Relaxed structures: HfTa on amorphous Al2O3

The learned potential PET-MAD made the oxide and the electrode by melting and quenching. DFT then relaxed the atoms toward forces of 0.1 eV/Å.

A periodic stack of oxide and electrode (Al58Hf30O87Ta30), relaxed in r2SCAN:
205
Lattice="10.5 0 0 0 10.5 0 0 0 27.732" pbc="T T T"
Al 2.582 6.081 0.094
Al 3.37 9.037 0.069
O 8.876 2.395 0.267
Al 1.649 2.876 0.399
Al 4.724 1.194 0.511
O 3.383 2.328 0.497
O 6.474 6.575 0.545
Al 8.767 10.197 0.494
O 0.981 6.633 0.574
O 8.875 8.367 0.597
O 9.222 5.733 0.702
O 1.202 1.168 1.22
O 0.243 3.719 1.19
Al 5.224 5.597 1.47
Al 7.635 7.475 1.494
O 3.507 6.026 1.58
O 2.898 8.987 1.681
Al 0.203 5.403 1.88
O 9.32 0.482 1.955
O 5.517 1.15 2.045
Al 9.339 2.314 2.046
O 6.777 8.809 2.307
O 5.581 4.119 2.416
O 7.896 3.166 2.685
Al 0.582 0.534 2.812
O 7.572 6.5 2.916
Al 6.086 10.258 3.009
Al 6.24 2.451 3.109
O 1.408 5.843 3.128
Al 3.145 6.298 3.347
Al 2.337 9.153 3.285
O 0.509 9.277 3.292
Al 7.933 4.853 3.37
O 9.659 4.993 3.365
O 5.093 6.406 3.35
O 10.46 2.056 3.539
O 2.262 0.404 3.772
Al 6.299 7.673 3.787
O 7.016 0.945 3.921
Al 5.184 4.627 4.147
O 5.16 9.307 4.155
O 2.837 7.782 4.303
O 5.085 2.824 4.497
Al 0.279 5.668 4.539
O 3.51 5.027 4.61
O 6.92 4.567 4.817
Al 10.478 8.849 4.97
O 10.437 7.172 5.215
Al 10.498 2.612 5.255
O 7.084 7.761 5.263
Al 7.962 0.648 5.37
O 0.887 4.199 5.39
O 9.068 9.793 5.387
Al 2.264 0.468 5.546
O 8.739 2.237 5.618
O 1.547 9.345 5.859
Al 5.137 9.732 5.884
O 4.006 0.683 6.023
Al 2.513 4.654 6.031
Al 2.591 7.885 6.137
O 1.133 1.627 6.23
Al 4.705 2.357 6.169
Al 7.617 3.586 6.188
O 6.763 10.252 6.38
Al 7.797 8.687 6.51
O 8.911 4.506 6.846
O 2.205 6.253 6.757
O 4.23 8.432 6.755
O 6.282 2.644 6.944
O 3.536 3.512 6.899
O 9.169 8.433 7.66
O 6.758 7.891 7.844
Al 5.086 7.447 8.193
Hf 1.303 1.59 8.516
Hf 9.228 4.284 8.764
Hf 1.607 6.274 8.901
Al 8.168 7.519 8.92
Hf 6.25 2.639 9.134
Ta 3.61 3.957 9.081
Hf 10.497 9.13 9.057
Hf 3.072 9.277 9.423
Ta 6.637 5.334 9.994
Hf 9.241 1.294 10.132
Ta 3.913 6.57 10.4
Ta 3.7 1.63 10.533
Ta 1.072 3.554 10.586
Hf 9.482 6.173 10.954
Ta 6.182 7.967 10.964
Ta 1.295 0.436 11.089
Ta 6.347 0.363 11.059
Ta 8.854 8.952 11.491
Hf 8.125 3.442 11.6
Hf 1.452 7.859 11.66
Hf 4.951 3.86 11.785
Ta 3.845 9.725 12.044
Ta 2.322 5.134 12.54
Hf 7.075 6.001 12.927
Ta 8.192 0.678 13.04
Ta 4.144 7.098 13.097
Hf 2.622 2.225 13.315
Ta 5.4 1.355 13.572
Ta 10.19 2.357 13.598
Hf 0.5 10.046 13.605
Hf 6.394 8.945 13.687
Hf 9.99 5.017 13.845
Ta 9.31 7.794 14.068
Ta 7.457 3.188 14.435
Hf 4.567 4.625 14.713
Ta 1.741 6.972 14.667
Ta 3.34 9.876 14.69
Ta 1.719 4.182 15.757
Ta 7.38 5.546 15.832
Ta 1.064 1.146 15.857
Hf 4.573 7.487 15.933
Hf 8.588 0.555 16.053
Hf 3.855 2.064 16.098
Ta 0.347 8.866 16.277
Hf 5.719 10.38 16.286
Ta 7.739 8.165 16.417
Ta 9.57 3.302 16.531
Ta 10.161 6.143 16.515
Ta 6.505 3.135 17.054
Hf 2.899 10.021 17.547
Hf 2.057 6.974 17.724
Hf 3.917 4.5 17.763
Ta 1.859 2.348 18.05
Hf 10.427 0.105 18.422
Hf 6.035 6.851 18.459
Ta 8.328 5.071 18.622
Ta 9.406 7.706 18.701
Hf 7.232 9.722 18.72
Hf 0.573 4.599 18.863
Hf 4.984 1.667 18.961
Hf 8.404 2.183 18.989
Al 6.121 4.211 19.696
O 4.679 5.464 19.695
O 1.825 6.402 19.954
O 6.101 8.334 19.978
O 6.742 0.813 20.054
O 5.218 2.976 20.683
Al 3.348 5.867 20.751
O 9.645 7.72 20.792
Al 0.617 6.887 21.195
Al 9.146 4.336 21.307
Al 5.434 8.181 21.57
Al 6.848 0.221 21.715
O 3.936 7.303 21.703
O 0.152 5.28 21.881
Al 8.338 7.907 21.998
O 8.033 9.578 22.034
O 5.279 9.86 22.25
Al 5.729 2.891 22.311
O 2.796 5.171 22.312
O 6.645 7.22 22.531
O 7.051 1.701 22.629
O 1.363 7.684 22.58
O 9.082 3.54 22.88
O 6.024 4.301 23.2
Al 1.275 4.798 23.168
Al 2.934 6.856 23.192
O 4.561 1.93 23.291
O 9.12 7.362 23.495
Al 4.357 10.462 23.629
Al 6.064 5.927 23.663
Al 8.274 2.333 23.762
O 1.432 3.2 23.934
O 2.678 0.626 24.083
Al 2.973 2.368 24.061
O 4.423 6.406 24.247
Al 0.286 7.448 24.154
O 3.449 8.761 24.346
O 1.516 6.13 24.383
O 9.629 1.395 24.606
O 0.439 9.253 24.596
Al 2.076 9.733 24.93
O 5.402 0.29 25.034
Al 8.191 7.553 25.021
Al 5.46 2.068 25.144
O 7.21 2.355 25.193
Al 0.231 2.737 25.231
O 7.072 6.143 25.182
Al 9.526 10.204 25.213
O 7.993 9.329 25.25
O 3.932 3.009 25.38
Al 4.342 7.636 25.473
O 9.757 7.244 25.869
O 9.995 4.071 25.962
O 5.843 8.194 26.02
Al 6.317 9.835 26.259
O 1.215 2.009 26.52
O 2.189 9.869 26.701
Al 6.546 5.547 26.811
O 3.317 7.453 26.911
O 9.994 10.318 26.938
Al 7.384 2.318 27.025
O 5.567 2.261 27.073
Al 3.98 3.567 27.056
O 7.495 4.155 27.14
O 4.937 5 27.334
O 7.348 0.356 27.354
Al 1.026 0.488 27.375
O 2.385 4.393 27.356
Al 9.254 4.127 27.516
Al 9.965 7.124 27.577
O 4.767 10.079 27.566

A periodic stack of oxide and electrode (Al58Hf30O87Ta30), relaxed in r2SCAN:
205
Lattice="10.5 0 0 0 10.5 0 0 0 27.4381" pbc="T T T"
O 5.203 0.778 0.04
O 7.452 2.561 0.053
O 2.564 1.472 0.258
O 6.903 7.51 0.333
O 2.239 9.569 0.377
Al 8.291 1.048 0.555
Al 2.19 7.722 0.841
Al 0.386 9.778 0.764
O 0.292 3.051 1
O 5.262 3.47 1.137
Al 6.909 4.261 1.071
O 4.06 7.72 1.063
Al 1.452 4.562 1.346
O 0.549 8.179 1.635
Al 2.659 0.459 1.744
O 2.081 6.248 1.865
O 10.359 5.197 2.026
Al 7.235 7.239 2.12
O 0.922 0.343 2.199
O 8.599 0.851 2.212
Al 9.665 3.576 2.244
O 6.537 5.642 2.215
O 7.947 3.743 2.396
Al 4.193 3.237 2.531
O 2.652 4.051 2.586
Al 0.068 6.833 2.681
Al 4.373 8.086 2.758
O 3.667 1.584 2.903
O 6.145 8.401 2.978
O 3.556 9.638 3
O 8.784 7.272 3.058
Al 10.029 0.877 3.186
Al 2.539 5.566 3.557
O 10.081 2.648 3.689
Al 6.984 4.578 3.792
O 3.982 6.634 3.791
O 5.12 3.908 3.938
Al 4.064 0.419 4.163
O 1.12 6.486 4.163
O 9.861 10.371 4.527
O 5.872 0.439 4.56
Al 6.385 9.235 4.566
O 8.994 5.104 4.683
O 6.747 6.176 4.756
O 7.431 3.131 4.907
Al 8.469 6.806 4.855
Al 9.202 3.414 5.043
O 2.531 4.223 5.165
Al 5.12 6.66 5.181
O 4.959 8.448 5.344
Al 4.239 3.912 5.529
O 7.729 8.626 5.469
Al 6.477 1.834 5.581
Al 9.384 9.329 5.733
O 3.384 0.28 5.802
O 9.874 7.603 5.771
Al 0.974 6.877 5.877
O 4.897 2.427 6.257
O 10.233 2.82 6.389
O 4.626 5.439 6.351
O 2.258 7.99 6.432
Al 1.358 3.741 6.482
Al 3.715 9.131 6.518
O 7.607 1.41 6.862
O 0.801 5.393 6.89
O 9.695 10.21 7.208
Al 3.72 1.409 7.41
Al 9.406 1.535 7.518
O 2.448 2.795 7.537
Hf 7.166 7.877 8.315
Ta 4.921 5.957 8.354
Hf 2.23 8.051 8.591
Hf 6.784 1.494 8.776
Hf 0.3 6.008 8.861
Hf 4.673 9.467 9.248
Hf 9.778 9.656 9.189
Hf 7.663 4.935 9.348
Ta 2.457 3.294 9.675
Hf 1.837 0.122 10.217
Ta 9.358 1.847 10.35
Ta 5.146 4.127 10.529
Ta 2.928 6.008 10.575
Ta 5.833 7.037 10.637
Ta 7.228 9.697 10.589
Ta 4.17 1.515 10.713
Ta 8.763 7.194 10.851
Ta 0.898 7.87 11.195
Hf 0.246 4.655 11.489
Hf 6.799 1.847 11.652
Ta 3.51 8.648 11.841
Ta 7.353 5.127 12.243
Hf 9.595 10.058 12.328
Hf 1.3 1.795 12.503
Ta 3.076 3.793 12.624
Ta 4.718 5.876 12.936
Hf 8.937 2.968 13.164
Hf 6.971 8.116 13.161
Hf 1.855 6.575 13.493
Hf 4.605 0.383 13.584
Ta 9.375 6.268 13.757
Hf 5.704 3.191 14.041
Hf 1.865 9.681 14.126
Hf 7.6 0.438 14.432
Ta 0.77 4.015 14.505
Hf 4.342 7.979 14.686
Ta 10.358 1.206 14.96
Ta 6.79 5.812 15.117
Ta 2.833 1.857 15.373
Hf 3.384 4.82 15.538
Hf 9.556 8.767 15.46
Ta 8.274 3.377 16.076
Ta 6.815 8.593 16.168
Ta 10.067 5.718 16.432
Hf 1.918 7.566 16.413
Hf 5.817 1.366 16.494
Ta 3.814 9.812 17.009
Ta 0.797 2.807 17.079
Ta 5.704 4.22 17.14
Ta 1.126 10.379 17.084
Ta 8.933 0.826 17.255
Hf 4.767 7.149 17.797
Ta 7.549 6.23 17.852
Hf 1.871 5.314 18.16
Hf 3.575 2.279 18.25
Hf 9.77 7.955 18.484
Ta 7.148 2.304 18.61
Hf 7.001 9.69 18.781
Hf 9.319 4.052 18.88
Ta 2.131 8.561 18.935
Al 4.016 10.283 19.688
O 8.555 8.934 19.948
O 4.173 1.514 20.111
O 7.14 0.928 20.301
O 2.432 9.754 20.578
Al 8.807 1.893 20.777
O 9.905 3.398 20.827
Al 7.301 6.426 20.77
O 5.212 9.539 20.91
O 9.973 0.514 21.154
Al 1.26 0.344 21.339
O 1.999 1.948 21.295
O 5.493 6.738 21.437
O 4.139 4.004 21.53
Al 9.137 9.438 21.525
Al 6.256 0.265 21.67
Al 3.827 2.25 21.73
Al 0.897 3.24 21.708
O 7.153 4.851 21.826
Al 5.412 5.059 22.031
Al 4.68 8.197 21.997
O 10.474 8.391 22.082
O 1.668 4.608 22.432
O 8.188 2.293 22.547
O 8.086 7.353 22.463
O 7.734 10.131 22.521
O 5.258 1.37 22.551
Al 9.811 6.963 22.945
Al 8.271 4.061 22.954
O 3.207 8.32 22.981
O 1.25 10.464 23.092
O 0.321 2.68 23.328
Al 3.236 4.335 23.298
O 9.701 5.188 23.265
O 3.449 2.593 23.54
O 5.576 8.717 23.467
Al 1.54 8.745 23.559
Al 7.947 0.972 23.74
O 4.871 5.051 23.714
Al 7.09 7.901 23.887
Al 0.634 4.294 24.114
Al 0.5 1.165 24.168
O 0.501 7.394 24.232
Al 4.883 1.802 24.336
O 9.399 0.479 24.605
O 7.632 4.085 24.604
Al 4.065 9.082 24.551
O 2.25 4.887 24.73
O 6.542 0.906 24.788
O 6.699 6.539 24.976
O 4.128 0.355 25.12
Al 5.909 4.878 25.236
O 8.187 8.476 25.166
O 2.35 9.184 25.162
O 1.429 1.384 25.599
O 5.243 3.142 25.628
O 10.363 3.7 25.709
Al 8.766 4.421 25.962
Al 0.318 7.263 25.978
O 5.118 8.731 26.032
Al 9.077 9.874 26.042
O 9.409 6.176 26.178
Al 5.957 10.356 26.228
Al 2.635 0.204 26.286
Al 2.86 5.395 26.278
Al 7.815 6.965 26.305
O 4.582 5.85 26.401
O 1.855 6.821 26.739
O 10.306 8.761 26.685
O 7.33 5.036 26.94
Al 1.213 2.563 26.981
O 7.586 10.251 26.959
Al 5.647 2.396 27.204
Al 5.16 7.377 27.16
O 9.898 0.542 27.319
O 2.205 4.121 27.252

A periodic stack of oxide and electrode (Al58Hf30O87Ta30), relaxed in r2SCAN:
205
Lattice="10.5 0 0 0 10.5 0 0 0 27.5184" pbc="T T T"
O 8.697 1.373 0.185
O 6.356 10.328 0.176
O 6.159 7.189 0.313
O 0.697 10.003 0.265
Al 7.043 8.702 0.407
Al 6.992 5.683 0.701
Al 9.878 7.048 0.778
Al 10.218 0.823 0.894
Al 2.116 8.882 1.188
Al 4.012 5.988 1.271
Al 2.908 1.502 1.387
Al 7.512 0.674 1.546
O 5.53 4.976 1.508
O 8.538 6.169 1.588
O 0.87 7.583 1.731
O 1.066 1.737 1.799
O 3.86 2.815 2.043
O 3.548 7.706 1.991
O 6.612 2.055 2.052
O 7.37 9.363 2.094
O 2.791 10.338 2.143
O 2.771 5.2 2.328
O 9.298 0.63 2.425
Al 5.679 3.42 2.523
Al 1.575 6.369 2.946
O 0.093 5.454 3.333
Al 8.734 5.68 3.276
Al 0.072 1.307 3.371
Al 3.108 3.748 3.427
O 7.499 4.366 3.478
Al 3.924 8.072 3.705
Al 7.278 8.791 3.733
Al 2.58 0.273 3.881
O 8.362 7.352 3.957
O 4.782 4.015 4.066
O 5.67 7.914 4.123
O 2.852 2.002 4.214
O 0.882 10.467 4.339
O 10.414 2.662 4.424
O 2.463 7.141 4.365
O 3.578 9.568 4.617
O 2.12 4.627 4.805
Al 0.33 4.37 4.856
O 7.507 9.952 4.981
O 5.599 1.671 5.181
Al 7.795 3.906 5.154
O 9.122 5.234 5.224
Al 4.018 2.109 5.613
Al 8.831 7.001 5.608
O 8.204 2.271 5.709
Al 5.071 4.531 5.74
Al 6.984 0.883 5.832
Al 2.715 6.031 5.84
O 4.528 6.217 5.835
Al 5.776 7.518 5.892
Al 0.489 9.661 5.997
Al 9.9 2.231 6.213
O 9.911 8.245 6.22
O 6.677 4.524 6.333
Al 3.588 9.707 6.451
O 3.254 0.909 6.61
O 0.201 3.779 6.565
O 7.363 7.108 6.576
O 3.98 3.544 6.684
O 5.144 8.929 6.688
O 10.385 0.644 6.771
O 1.97 9.087 6.823
O 6.638 0.627 7.588
O 2.387 5.905 7.555
Al 10.335 4.288 8.239
Hf 6.995 5.544 8.303
Hf 9.069 8.128 8.298
Al 5.915 9.503 8.272
Hf 3.086 1.608 8.6
Ta 3.523 4.565 8.893
Hf 10.429 0.885 8.957
Ta 2.107 9.15 8.974
Ta 6 2.102 9.079
Ta 1.412 6.448 9.586
Ta 4.358 7.144 9.804
Ta 7.851 0.095 9.947
Ta 8.496 3.048 9.937
Ta 9.161 5.848 10.123
Hf 7.033 7.879 10.436
Ta 1.139 3.603 10.487
Hf 4.731 10.266 10.633
Hf 10.193 8.884 10.868
Hf 6.134 4.746 11.043
Ta 1.861 0.713 11.086
Ta 3.911 2.662 11.125
Ta 2.583 8.416 11.58
Ta 9.7 1.33 11.871
Hf 3.193 5.454 11.907
Hf 6.72 1.8 12.066
Ta 9.282 3.945 12.476
Hf 0.398 6.253 12.488
Hf 5.027 7.967 12.894
Hf 7.639 9.483 12.992
Ta 1.74 2.934 13.103
Ta 3.723 0.352 13.296
Hf 7.811 6.405 13.469
Hf 0.855 10.21 13.554
Hf 4.672 3.56 13.796
Ta 2.322 7.651 14.248
Ta 7.484 3.538 14.549
Ta 8.71 0.745 14.617
Ta 6.029 1.031 14.925
Ta 2.417 4.943 15.094
Hf 9.932 8.096 15.145
Hf 9.961 5.1 15.256
Hf 0.236 2.242 15.495
Hf 4.985 6.346 15.5
Ta 4.213 9.287 15.763
Hf 7.191 8.636 15.993
Hf 3.197 1.614 16.061
Ta 1.267 9.913 16.268
Ta 5.241 3.522 16.626
Ta 7.449 5.636 16.611
Ta 2.071 7.26 16.869
Ta 8.363 3.059 17.149
Ta 8.886 0.3 17.328
Ta 1.798 3.838 17.39
Hf 5.89 0.688 17.815
Hf 5.373 7.932 18.143
Hf 10.095 8.513 18.187
Hf 0.93 1.461 18.42
Hf 9.966 5.503 18.362
Hf 2.924 9.768 18.461
Hf 3.574 5.559 18.59
Ta 3.793 2.571 18.845
Hf 6.308 4.495 19.091
O 6.009 9.708 19.562
Al 7.826 9.662 19.69
Al 8.57 2.003 19.881
O 10.419 8.74 20.342
O 9.538 5.809 20.411
O 3.02 5.923 20.573
O 3.162 9.603 20.626
O 4.654 1.12 20.706
O 7.251 3.017 20.716
O 8.611 0.398 20.845
O 0.89 1.133 20.792
Al 3.153 7.705 20.82
O 9.637 3.127 20.937
O 6.88 5.529 20.882
O 7.905 8.162 20.856
Al 2.78 1.054 20.986
Al 5.546 2.627 21.083
Al 9.534 7.425 21.119
O 4.966 7.885 21.067
Al 4.968 9.785 21.051
O 2.522 2.937 21.223
Al 8.412 4.493 21.173
Al 10.259 10.317 21.169
Al 6.528 7.163 21.441
Al 0.708 2.861 21.693
Al 2.715 4.626 21.692
O 1.009 4.636 22.22
O 2.455 7.644 22.535
O 2.974 0.813 22.79
O 5.413 2.446 22.833
O 10.275 7.222 22.774
O 0.336 9.964 22.786
O 5.453 9.967 22.754
O 8.621 5.032 22.896
O 3.743 5.01 23.146
Al 10.328 5.488 23.184
O 6.64 7.278 23.189
O 0.624 2.223 23.398
Al 4.599 0.951 23.598
Al 0.935 8.43 23.563
Al 1.473 0.57 23.701
Al 3.423 6.707 23.671
Al 4.899 3.746 23.943
Al 7.331 5.841 23.955
Al 5.844 8.92 24.259
O 6.153 4.744 24.492
O 2.046 9.516 24.516
O 3.926 2.475 24.749
O 0.225 4.878 24.805
O 4.505 7.686 24.752
Al 0.417 2.953 25.02
O 2.223 6.613 25.018
O 5.022 10.487 25.084
O 8.493 6.349 25.24
O 10.419 8.597 25.255
O 7.263 8.885 25.299
O 1.318 1.179 25.534
Al 8.754 8.107 25.633
O 9.343 3.146 25.792
Al 2.796 2.162 26
Al 9.284 4.978 26.103
Al 3.411 7.453 26.131
Al 1.228 9.627 26.088
O 1.788 3.597 26.182
Al 1.589 5.389 26.185
O 6.354 2.234 26.321
Al 5.426 0.826 26.586
Al 7.909 2.712 26.786
O 2.603 8.723 27.003
O 0.071 5.845 27.138
O 7.877 4.502 27.218
O 3.215 6.02 27.195
O 3.63 1.3 27.283
O 8.78 8.19 27.444

A periodic stack of oxide and electrode (Al58Hf30O87Ta30), relaxed in r2SCAN:
205
Lattice="10.5 0 0 0 10.5 0 0 0 27.2786" pbc="T T T"
O 8.091 2.763 0.108
O 8.924 5.407 0.239
O 8.37 10.418 0.295
Al 4.886 4.767 0.357
Al 7.595 6.568 0.43
O 5.456 3.065 0.695
O 3.139 4.966 0.743
O 5.852 6.136 0.681
O 4.595 0.401 0.927
O 3.849 8.144 1.037
Al 2.204 7.184 1.147
Al 3 9.786 1.182
Al 0.827 1.665 1.252
O 0.669 5.945 1.446
Al 7.098 2.864 1.604
O 1.536 3.108 1.823
Al 5.433 7.658 1.813
O 7.314 7.669 1.76
O 1.534 8.758 1.785
Al 8.541 0.146 2.049
O 2.194 0.722 1.957
O 7.065 1.186 2.259
O 9.97 1.234 2.278
Al 2.134 4.704 2.35
Al 5.492 0.414 2.447
O 2.617 6.413 2.753
O 7.37 3.946 2.895
O 5.691 9.254 2.878
Al 2.818 2.111 2.995
O 3.525 3.772 3.105
O 8.841 9.34 3.104
Al 10.478 6.048 3.2
O 5.111 6.95 3.418
Al 8.101 7.83 3.366
O 4.384 1.26 3.51
O 8.744 6.163 3.466
Al 1.311 8.875 3.539
Al 0.117 1.189 3.926
O 0.859 4.724 3.912
Al 3.496 6.976 4.179
O 0.495 7.439 4.245
O 2.948 8.736 4.207
O 1.613 2.02 4.339
Al 7.471 4.97 4.31
Al 5.629 8.428 4.506
O 0.493 10.066 4.505
Al 4.211 4.246 4.612
O 9.175 1.268 4.839
O 7.215 7.754 4.96
O 5.839 4.619 5.058
O 3.095 5.513 5.223
Al 4.729 1.174 5.283
O 5.372 9.934 5.51
Al 1.466 4.796 5.596
O 6.282 2.012 5.663
O 4.008 2.855 5.686
O 4.471 7.64 5.714
Al 7.923 1.637 5.932
O 3.197 0.498 5.975
O 8.101 5.323 6.008
Al 3.472 9.246 5.973
Al 9.848 10.289 5.993
Al 2.049 1.829 6.11
Al 0.565 7.579 6.061
O 0.608 5.933 6.638
O 0.576 0.906 6.73
O 1.729 3.48 6.725
Al 5.575 3.491 6.667
Al 7.293 6.823 6.681
O 2.062 8.324 6.68
O 9.857 8.64 6.707
O 8.153 0.08 6.774
O 8.564 2.625 7.195
Hf 6.358 9.625 7.545
Hf 4.122 6.832 7.623
Hf 8.24 4.402 8.052
Al 0.574 1.222 8.49
Hf 2.774 3.724 8.708
Hf 1.786 8.997 8.717
Ta 8.259 1.21 8.786
Hf 0.678 5.703 8.839
Hf 9.142 8.345 8.899
Hf 5.074 1.498 9.161
Ta 5.635 4.566 9.168
Ta 6.496 7.189 9.36
Ta 4.382 9.055 9.609
Ta 2.383 1.374 10.325
Ta 3.532 6.32 10.41
Ta 6.95 9.941 10.4
Hf 10.169 2.945 10.617
Ta 8.838 5.716 10.63
Ta 10.139 10.443 10.665
Hf 7.187 2.55 11.038
Hf 0.694 7.55 11.04
Ta 4.055 3.325 11.349
Ta 2.544 9.456 11.709
Hf 1.478 4.728 11.832
Ta 6.31 5.145 11.869
Ta 4.729 0.556 11.96
Ta 8.4 8.301 11.962
Hf 5.177 8.023 12.27
Hf 8.838 0.821 13.017
Hf 1.391 1.743 13.078
Hf 8.802 3.836 13.525
Ta 4.05 5.29 13.509
Ta 9.939 6.627 13.504
Ta 0.453 9.352 13.451
Ta 2.404 7.407 13.737
Hf 5.819 2.371 13.751
Ta 6.535 9.921 13.972
Ta 7.129 6.543 14.078
Ta 3.535 10.136 14.308
Ta 1.14 4.981 14.849
Ta 5.041 7.851 15.233
Hf 8.798 8.628 15.347
Hf 3.018 2.94 15.477
Ta 5.804 4.375 15.507
Ta 1.27 0.17 15.818
Hf 7.899 1.07 15.911
Ta 10.383 2.65 15.862
Ta 9.099 5.556 15.96
Hf 0.813 7.612 16.354
Ta 4.929 0.9 16.48
Hf 3.452 5.834 16.492
Ta 6.639 6.204 17.101
Hf 3.354 8.979 17.167
Ta 7.841 3.491 17.268
Hf 6.724 9.186 17.285
Hf 0.771 4.778 17.732
Hf 9.791 10.248 17.939
Hf 2.467 1.385 18.109
Hf 4.795 3.366 18.054
Hf 8.966 7.205 18.445
Hf 6.857 1.272 18.856
O 10.048 5.521 19.461
Al 8.979 3.981 19.655
O 2.599 0.31 20.048
O 10.32 0.076 20.079
O 9.001 7.671 20.636
Al 1.295 9.698 20.601
Al 3.75 1.631 20.693
O 7.769 1.641 20.809
O 10.274 2.969 20.82
Al 10.469 6.578 20.865
O 1.261 7.915 20.947
Al 9.507 1.357 20.99
O 7.853 4.276 20.996
O 5.177 2.917 21.2
O 1.439 5.49 21.281
O 6.533 6.857 21.543
O 2.63 2.926 21.574
Al 1.087 3.802 21.675
Al 6.881 2.984 21.81
Al 7.805 8.095 21.895
Al 2.401 6.835 21.962
Al 4.014 3.879 22.131
O 3.793 8.075 22.089
O 3.856 5.615 22.188
Al 7.783 5.566 22.218
O 9.634 5.716 22.243
O 1.65 10.056 22.386
O 4.184 0.658 22.502
Al 5.074 6.868 22.503
O 7.366 9.589 22.552
O 9.602 0.813 22.755
Al 3.349 9.634 22.786
O 6.681 4.429 23.086
O 6.75 1.774 23.272
Al 7.923 0.452 23.404
O 0.799 4.094 23.438
O 8.062 7.076 23.433
Al 0.568 0.245 23.566
Al 5.041 1.644 23.725
Al 0.108 5.756 23.696
O 1.454 6.993 23.687
O 4.472 3.326 23.759
O 5.495 6.515 24.219
O 1.251 1.619 24.508
Al 5.537 4.661 24.524
O 3.349 9.017 24.487
Al 0.454 3.182 24.871
Al 7.186 6.741 24.876
O 0.785 9.688 24.988
Al 1.754 8.16 25.071
O 8.208 0.207 25.168
O 9.802 5.577 25.246
O 9.294 2.832 25.301
O 4.81 1.005 25.4
O 7.036 5.035 25.608
Al 4.332 9.762 25.779
Al 1.599 0.656 25.982
O 4.368 4.468 25.955
O 1.092 4.212 26.236
Al 8.507 4.208 26.194
O 5.849 9.17 26.223
O 7.863 7.647 26.266
Al 7.541 9.441 26.324
Al 8.903 1.374 26.464
Al 2.751 3.947 26.606
O 1.483 7.151 26.593
O 2.844 2.185 26.728
O 2.757 10.01 26.693
Al 0.182 5.781 26.879
O 0.218 1.218 26.954
Al 4.537 1.751 27.056
